Relaxed point defects in Hf11N12 (P-1)

Each is one defect in a periodic cell, named by the atoms that it adds and removes. Nearby atoms may have rearranged, and its site needn't be the most stable one. Unless it was free, the lattice is the bulk crystal's, which may come from another functional.

One Hf vacancy (Hf43N48), relaxed in r2SCAN:
91
Lattice="-1.597 7.9455 -6.7737 7.9668 1.5816 -6.7744 -0.0093 -3.2031 -13.5479" pbc="T T T"
N 6.318 6.274 -24.831
N 4.775 4.748 -22.609
Hf 6.407 6.335 -22.572
Hf 6.374 3.191 -22.539
N 6.446 0.018 -20.302
Hf 4.782 1.425 -20.313
N 3.261 3.095 -20.331
N 6.302 3.093 -20.35
Hf 4.758 4.746 -20.321
N 3.229 6.39 -20.284
N 6.278 6.397 -20.322
Hf 6.356 3.22 -18.162
Hf 0.056 3.327 -18.158
Hf 3.222 -0.072 -18.139
Hf 6.42 -0.028 -18.11
N 1.58 1.579 -18.052
Hf 3.203 3.146 -18.131
Hf 3.088 6.274 -18.091
Hf 6.375 6.299 -18.104
N 4.786 -1.614 -17.959
N 4.798 1.543 -18.045
N 4.747 4.77 -18.031
N 1.695 4.659 -17.901
N 6.36 3.147 -15.902
N -0.01 3.161 -15.92
Hf 1.606 -1.645 -15.821
N -0.02 -0.008 -15.825
N 3.177 -0.03 -15.796
N 6.363 -0.036 -15.8
N 3.187 3.144 -15.807
N 3.17 6.341 -15.814
N 6.364 6.347 -15.81
Hf 4.733 7.98 -15.751
Hf 4.754 -1.667 -15.716
Hf 1.558 1.607 -15.745
Hf 4.801 1.591 -15.743
Hf 1.545 4.739 -15.739
Hf 4.79 4.718 -15.734
N -0.014 6.328 -15.702
N 1.46 -1.512 -13.708
N 4.678 1.488 -13.573
Hf 3.169 6.475 -13.557
Hf 0.029 -3.153 -13.522
Hf 3.113 -0.226 -13.469
Hf 0.012 0.076 -13.51
Hf 6.371 0.114 -13.54
N 1.675 1.497 -13.55
Hf 3.177 3.144 -13.527
N 1.65 4.804 -13.528
N 4.689 4.806 -13.545
Hf -0.016 6.206 -13.504
Hf 6.362 6.23 -13.537
N 4.866 7.9 -13.547
Hf 4.813 1.643 -11.384
Hf 4.797 4.727 -11.356
Hf 4.721 7.943 -11.354
Hf 1.608 7.973 -11.395
N 3.241 0.035 -11.298
N 6.355 -0.015 -11.282
N -0.073 0.053 -11.284
Hf 1.554 1.546 -11.338
N 3.174 3.155 -11.26
Hf 1.578 4.724 -11.329
N -0.012 6.348 -11.266
N 3.167 6.329 -11.274
N 6.387 6.376 -11.284
N -0.009 3.165 -11.181
N 6.386 3.189 -11.195
N 1.588 1.57 -9.056
N 4.774 1.571 -9.134
N 1.587 7.938 -9.141
Hf 0.01 -0.019 -9.041
Hf 3.155 -0.032 -9.028
Hf 3.212 3.127 -8.986
N 1.578 4.749 -9.026
N 4.778 4.76 -9.042
Hf 0.011 6.377 -8.982
Hf 3.16 6.384 -8.967
Hf -0.038 3.116 -8.935
Hf 6.359 3.147 -8.934
N 0.072 -0.074 -6.785
N 3.1 -0.073 -6.809
Hf 1.587 1.57 -6.773
N 0.07 3.237 -6.757
N 3.105 3.22 -6.783
Hf 1.6 4.902 -6.772
N -0.067 6.324 -6.784
Hf -0.025 0.032 -4.569
Hf -0.022 3.171 -4.58
N 1.596 1.6 -4.522
N -0.003 0.004 -2.264

One N vacancy (Hf44N47), relaxed in r2SCAN:
91
Lattice="-1.597 7.9455 -6.7737 7.9668 1.5816 -6.7744 -0.0093 -3.2031 -13.5479" pbc="T T T"
N 4.763 4.731 -22.592
Hf 6.384 3.185 -22.531
Hf 6.384 6.306 -22.49
N 6.436 0.027 -20.306
Hf 4.778 1.415 -20.317
N 3.255 3.098 -20.323
N 6.292 3.1 -20.346
Hf 4.768 4.744 -20.332
N 3.252 6.389 -20.298
N 6.286 6.384 -20.295
Hf 0.016 3.185 -18.154
Hf 6.389 3.177 -18.161
Hf 3.215 -0.072 -18.135
Hf 6.346 -0.036 -18.101
N 1.586 1.568 -18.064
N 4.774 1.564 -18.059
Hf 3.139 3.194 -18.117
Hf 3.148 6.308 -18.116
Hf 6.386 6.306 -18.119
N 4.76 -1.61 -17.962
N 1.607 4.749 -17.961
N 4.78 4.748 -18.044
N -0.014 3.148 -15.883
N 6.365 3.156 -15.907
N -0.012 -0.027 -15.812
N 3.178 -0.027 -15.819
N 6.359 -0.025 -15.801
Hf 1.559 1.612 -15.756
Hf 4.796 1.579 -15.756
N 3.186 3.156 -15.832
N 3.18 6.335 -15.812
N 6.366 6.339 -15.824
N -0.001 6.35 -15.803
Hf 4.762 -1.652 -15.716
Hf 1.608 -1.65 -15.737
Hf 1.534 4.7 -15.715
Hf 4.795 4.716 -15.732
Hf 4.754 7.979 -15.741
N 1.507 -1.554 -13.558
Hf 6.375 0.116 -13.562
N 1.667 1.515 -13.551
N 4.697 1.519 -13.57
Hf 3.175 3.162 -13.555
Hf -0.007 6.208 -13.563
Hf 3.191 6.485 -13.551
N 4.847 7.882 -13.564
Hf 3.169 -0.165 -13.543
Hf -0.006 0.103 -13.549
N 1.665 4.809 -13.527
N 4.696 4.803 -13.544
Hf 6.366 6.224 -13.541
Hf 1.556 1.588 -11.356
Hf 4.797 1.613 -11.389
Hf 4.814 4.734 -11.356
Hf 1.62 7.981 -11.391
Hf 1.623 -1.631 -11.332
N -0.008 -0.01 -11.283
N 3.189 -0.01 -11.292
N 6.37 -0.014 -11.279
N 3.184 3.165 -11.268
Hf 1.576 4.735 -11.346
N -0.008 6.349 -11.285
N 3.178 6.341 -11.287
N 6.376 6.35 -11.281
Hf 4.735 7.951 -11.336
N 0 3.182 -11.185
N 6.372 3.164 -11.195
N 1.587 1.573 -9.061
N 4.772 1.57 -9.135
N 4.777 4.769 -9.052
N 1.589 7.936 -9.136
Hf -0.03 0.009 -8.98
Hf 3.193 0 -8.984
Hf 3.211 3.137 -8.962
N 1.589 4.756 -9.037
Hf 0.008 6.372 -8.967
Hf 3.165 6.387 -8.979
Hf -0.024 3.128 -8.932
Hf 6.347 3.134 -8.931
N 0.076 -0.061 -6.773
N 3.107 -0.062 -6.793
Hf 1.592 1.585 -6.777
Hf 7.962 1.585 -6.786
N 0.072 3.226 -6.754
N 3.105 3.223 -6.775
Hf 1.585 4.906 -6.772
N -0.073 6.3 -6.803
Hf -0.022 0.029 -4.578
Hf -0.024 3.169 -4.573
N 1.587 1.588 -4.493
N 0.001 -0.002 -2.274
